Relaxed structures from a DFT study of an O dangling bond (backed by one Si) near the interface of amorphous SiO2 on monolayer MoS2

They can include metastable forms and reference structures, such as a clean host or a free molecule. Learned potentials proposed many of the starting structures, and made any amorphous part.

A periodic cell (H15Mo32O172S64Si82, charge -1), relaxed in HSE06+D3(BJ):
365
Lattice="12.6898 10.9897 0 -12.6898 10.9897 0 0 0 22.2049" pbc="T T T"
S -0.771 2.904 1.549
S -5.534 5.637 1.548
S -7.124 8.395 1.547
S -3.941 8.399 1.54
S 8.738 8.407 1.548
S -5.543 11.148 1.543
S -2.361 11.14 1.541
S 3.977 11.142 1.548
S 10.325 11.14 1.548
S -3.952 13.891 1.546
S -0.78 13.893 1.544
S 2.388 13.897 1.545
S 5.571 13.889 1.545
S 8.744 13.884 1.547
S 3.976 16.634 1.55
S 2.395 2.915 1.557
S -2.35 5.645 1.551
S 0.82 5.658 1.56
S 3.98 5.658 1.569
S -0.773 8.394 1.556
S 2.411 8.402 1.591
S 5.559 8.403 1.552
S -11.885 11.147 1.556
S 0.812 11.144 1.556
S 7.143 11.143 1.551
S -8.716 11.15 1.55
S -7.125 13.898 1.554
S -5.547 16.633 1.556
S -2.364 16.64 1.55
S 0.806 16.645 1.552
S -0.79 19.385 1.56
S 2.398 19.387 1.583
Mo 0.812 1.988 3.09
Mo -3.942 4.726 3.082
Mo -0.771 4.738 3.087
Mo 2.398 4.74 3.104
Mo -5.526 7.476 3.071
Mo -2.363 7.479 3.083
Mo 0.811 7.485 3.101
Mo 3.997 7.485 3.112
Mo 7.149 7.487 3.075
Mo -10.297 10.238 3.096
Mo -7.127 10.233 3.082
Mo -3.956 10.223 3.073
Mo -0.778 10.228 3.087
Mo 2.401 10.245 3.104
Mo 5.558 10.231 3.096
Mo 8.73 10.227 3.083
Mo -8.709 12.981 3.087
Mo -5.537 12.976 3.085
Mo -2.367 12.973 3.08
Mo 0.807 12.978 3.084
Mo 3.978 12.976 3.073
Mo 7.154 12.974 3.086
Mo 10.328 12.973 3.085
Mo -7.127 15.723 3.098
Mo -3.95 15.72 3.084
Mo -0.782 15.727 3.082
Mo 2.391 15.723 3.089
Mo 5.565 15.718 3.083
Mo -2.374 18.471 3.088
Mo 0.798 18.469 3.096
Mo 3.984 18.46 3.089
Mo -0.782 21.217 3.092
S -0.773 2.911 4.607
S 2.398 2.901 4.632
S -5.53 5.645 4.614
S -2.365 5.647 4.617
S 0.806 5.654 4.639
S 3.988 5.652 4.645
S -7.109 8.387 4.599
S -3.953 8.393 4.612
S -0.782 8.399 4.629
S 2.404 8.41 4.645
S 5.585 8.406 4.638
S 8.724 8.397 4.62
S -11.885 11.149 4.633
S -5.537 11.142 4.618
S -2.379 11.133 4.601
S 7.145 11.144 4.63
S 10.307 11.134 4.608
S -8.708 11.157 4.621
S 0.804 11.154 4.633
S 3.986 11.166 4.633
S -7.12 13.888 4.63
S -3.948 13.889 4.623
S -0.78 13.899 4.604
S 2.396 13.886 4.622
S 5.563 13.886 4.621
S 8.744 13.886 4.624
S -5.534 16.647 4.623
S -2.372 16.637 4.619
S 0.8 16.635 4.63
S 3.983 16.63 4.626
S -0.79 19.385 4.632
S 2.395 19.386 4.627
H -7.8 8.929 6.713
O 4.646 9.793 6.817
O -1.436 1.361 7.102
O -1.611 12.424 7.119
H -0.815 6.728 7.272
O -8.095 9.602 7.333
H -0.83 17.727 7.283
H 10.656 11.669 7.413
H -1.844 11.558 7.456
O -1.708 3.976 7.669
H -2.489 8.296 7.702
O -3.026 9.103 7.74
O 9.599 9.123 7.721
O -1.705 14.986 7.704
H -2.528 19.327 7.731
O -1.623 6.655 7.786
O -1.617 17.663 7.826
O 0.658 2.776 7.913
O 0.628 13.716 7.918
Si -0.968 2.586 8.028
O 7.1 9.823 7.969
O -5.515 9.856 7.998
Si 5.461 10.036 8.099
Si -1.002 13.577 8.057
Si -7.052 10.114 8.444
Si -1.843 5.275 8.631
Si -4.301 9.064 8.725
Si 8.311 9.097 8.704
O -7.389 11.666 8.73
Si -1.836 16.283 8.667
O 5.286 11.55 8.773
O -9.585 13.139 8.878
O 3.099 13.095 8.857
O -4.723 7.553 9.114
Si 1.55 2.341 9.204
O -3.341 5.337 9.216
O 7.987 7.581 9.187
Si 1.553 13.293 9.193
O -3.327 16.345 9.268
O 5.114 9.019 9.358
O 5.5 14.087 9.389
O -6.051 5.349 9.468
Si -8.132 12.833 9.539
Si 4.574 12.765 9.485
O -7.2 14.135 9.5
O -6.029 16.366 9.536
O -1.286 2.25 9.6
O -1.296 13.228 9.633
O 0.919 0.915 9.725
O 0.904 11.88 9.735
O -0.69 5.138 9.751
Si -4.662 6.098 9.777
O -7.201 9.295 9.825
O -0.674 16.129 9.78
Si -4.638 17.123 9.837
O -3.972 9.813 10.116
O 8.677 9.885 10.075
O 4.088 5.196 10.288
O 11.174 10.745 10.345
Si 5.55 15.438 10.252
Si -7.142 15.516 10.325
O 4.087 16.106 10.254
Si -0.555 1.05 10.411
O 1.301 3.453 10.374
O -1.524 10.749 10.409
Si -0.551 12.04 10.447
O 1.311 14.421 10.356
O 1.655 6.038 10.455
O 1.68 17.012 10.45
Si 0.576 4.864 10.705
Si 0.604 15.833 10.707
O 3.704 18.612 10.723
Si 4.516 8.968 10.814
O 3.627 7.66 11.002
Si -8.16 8.935 11.047
Si -3.021 10.69 11.039
Si 9.675 10.707 10.983
Si 3.167 17.149 11.049
Si 3.12 6.171 11.119
O 3.505 10.192 11.142
O -3.618 12.205 11.137
O 9.139 12.244 11.11
O -8.307 12.519 11.116
O 4.415 12.595 11.1
O -9.233 10.115 11.302
O -4.587 6.057 11.396
O -4.547 17.052 11.458
O 5.879 15.284 11.843
O 5.71 8.979 11.935
O -6.837 15.356 11.918
O -0.261 1.413 11.964
O -2.153 5.984 11.985
O -0.232 12.403 11.992
O -2.103 16.924 12.024
Si -8.963 11.47 12.142
Si 3.774 11.483 12.068
O -3.532 3.662 12.186
O -3.533 14.627 12.197
O 0.146 4.974 12.28
O 0.212 15.945 12.294
Si -3.558 5.282 12.355
O -7.212 8.761 12.354
Si -4.092 13.121 12.385
O 7.025 13.1 12.443
Si 8.642 13.128 12.367
Si -3.52 16.247 12.391
O 0.787 10.02 12.508
O -2.99 10.073 12.542
O 9.737 10.082 12.484
O -5.711 13.141 12.455
O 0.744 21.015 12.516
O 2.389 12.083 12.64
O 3.03 5.801 12.707
O -0.187 7.592 12.744
O -10.348 12.091 12.676
O 3.149 16.913 12.661
O -0.152 18.557 12.777
Si -0.83 6.121 12.892
Si -11.875 11.611 12.868
Si 0.872 11.605 12.863
Si -0.775 17.075 12.92
Si 6.072 14.248 13.056
Si -6.626 14.299 13.109
Si 5.863 9.805 13.314
O 4.779 11.013 13.256
O -7.94 11.061 13.333
Si 0.701 8.723 13.46
Si -6.915 9.821 13.543
O -5.401 10.346 13.537
O 7.346 10.376 13.525
Si 0.706 19.72 13.475
O 2.183 8.116 13.717
Si 8.908 10.698 13.742
O -3.616 12.307 13.723
O 9.146 12.316 13.697
O 4.685 13.72 13.712
O 2.218 19.165 13.703
Si -3.844 10.69 13.783
O -8.014 13.777 13.768
O -3.84 5.595 13.903
O -3.774 16.533 13.95
Si 2.798 17.687 14.035
Si 2.724 6.627 14.06
O 6.864 14.889 14.329
O 0.396 0.843 14.402
O -1.307 5.982 14.437
O 0.476 11.827 14.404
O -5.804 14.909 14.374
O -1.237 16.924 14.468
O 5.585 8.848 14.575
O 4.096 6.715 14.923
O -7.161 9.086 14.947
O 0.067 9.25 14.869
O 1.636 16.95 14.915
O 4.161 17.798 14.912
O 0.085 20.239 14.893
O 1.555 5.937 14.969
Si -2.806 6.032 15.057
O 9.439 10.053 15.108
Si -2.736 16.992 15.09
O -3.344 10.065 15.165
Si 4.089 13.782 15.219
O 2.858 14.791 15.234
O 2.823 3.801 15.307
Si -8.592 13.84 15.282
O -3.385 7.462 15.525
Si 0.284 10.705 15.548
O -3.295 18.438 15.528
Si 0.303 21.701 15.562
Si 4.867 7.921 15.664
O 3.575 12.344 15.73
Si -7.857 7.942 15.839
O -9.041 12.387 15.808
Si 6.782 14.626 15.923
Si -5.894 14.667 15.972
Si 1.834 15.76 15.997
Si 1.793 4.77 16.064
Si 9.29 8.897 16.218
O 5.222 14.338 16.243
O -2.783 4.995 16.291
Si -3.447 8.89 16.26
O -7.464 14.44 16.287
O -2.72 15.974 16.341
O -10.994 10.7 16.368
O 1.622 10.684 16.444
O -0.936 11.188 16.444
O -5.075 13.329 16.413
O 7.645 13.316 16.363
O 0.51 3.884 16.543
O 3.797 8.804 16.497
O 11.832 11.183 16.535
O 0.538 14.88 16.458
O 5.97 7.395 16.745
O -9.009 8.647 16.727
O -5.324 4.869 16.805
O -5.268 15.884 16.844
O -6.736 7.381 16.883
O 7.874 9.145 16.992
Si -9.983 11.795 16.973
Si 2.678 11.79 16.951
O -4.824 9.129 17.102
O -2.159 8.895 17.216
O -2.164 19.918 17.238
O 2.426 5.404 17.418
O 2.455 16.374 17.366
Si -3.843 4.877 17.506
Si -3.788 15.855 17.549
O -3.076 12.05 17.574
O 9.643 12.074 17.553
O 1.89 1.976 17.721
O 1.904 12.996 17.688
Si 6.7 8.378 17.826
Si -1.515 11.777 17.82
Si -4.306 13.046 17.823
Si 8.395 13.053 17.786
Si 0.624 13.988 17.834
Si 0.63 2.985 17.91
Si -6.004 8.383 17.948
Si 11.187 11.787 17.873
Si 3.896 9.422 17.991
O -9.057 11.011 18.032
O 3.635 11.02 17.995
Si -8.831 9.413 18.143
O -0.704 13.14 18.164
O -0.703 2.153 18.259
O -3.709 3.486 18.311
O -3.686 14.455 18.342
O 5.472 9.276 18.433
O -3.534 6.096 18.489
O -7.241 9.281 18.543
O -3.461 17.047 18.555
O -0.004 8.456 18.68
Si -1.514 9.043 18.687
H 6.81 11.747 18.72
O -0.021 19.478 18.71
Si -1.537 20.052 18.718
H -5.896 11.757 18.771
O 2.76 8.707 18.884
O 7.374 12.497 18.905
Si 2.106 5.208 19.01
O -1.396 10.645 18.982
O 11.252 10.659 19.042
O -5.322 12.502 18.952
O 0.968 15.014 19.037
Si 2.094 16.194 18.952
O 1.009 4.001 19.111
O 7.435 7.763 19.121
O -9.965 8.814 19.117
O -5.262 7.79 19.252
Si 1.361 8.159 19.523
H 3.934 4.075 19.636
O 1.506 6.554 19.634
Si -3.791 7.199 19.642
H 3.901 15.043 19.603
O 1.501 17.546 19.563
Si -3.81 18.197 19.633
Si 1.307 19.144 19.594
O -2.56 8.266 19.662
O -2.587 19.269 19.68
O 3.453 4.877 19.837
O 3.42 15.844 19.806
O 1.105 8.856 20.947
O -3.834 6.568 21.115
O -3.939 17.635 21.128
O 0.946 19.703 21.055
H -4.631 6.149 21.445
H -4.742 17.205 21.429
H 1.728 8.723 21.669
H 1.598 19.63 21.76
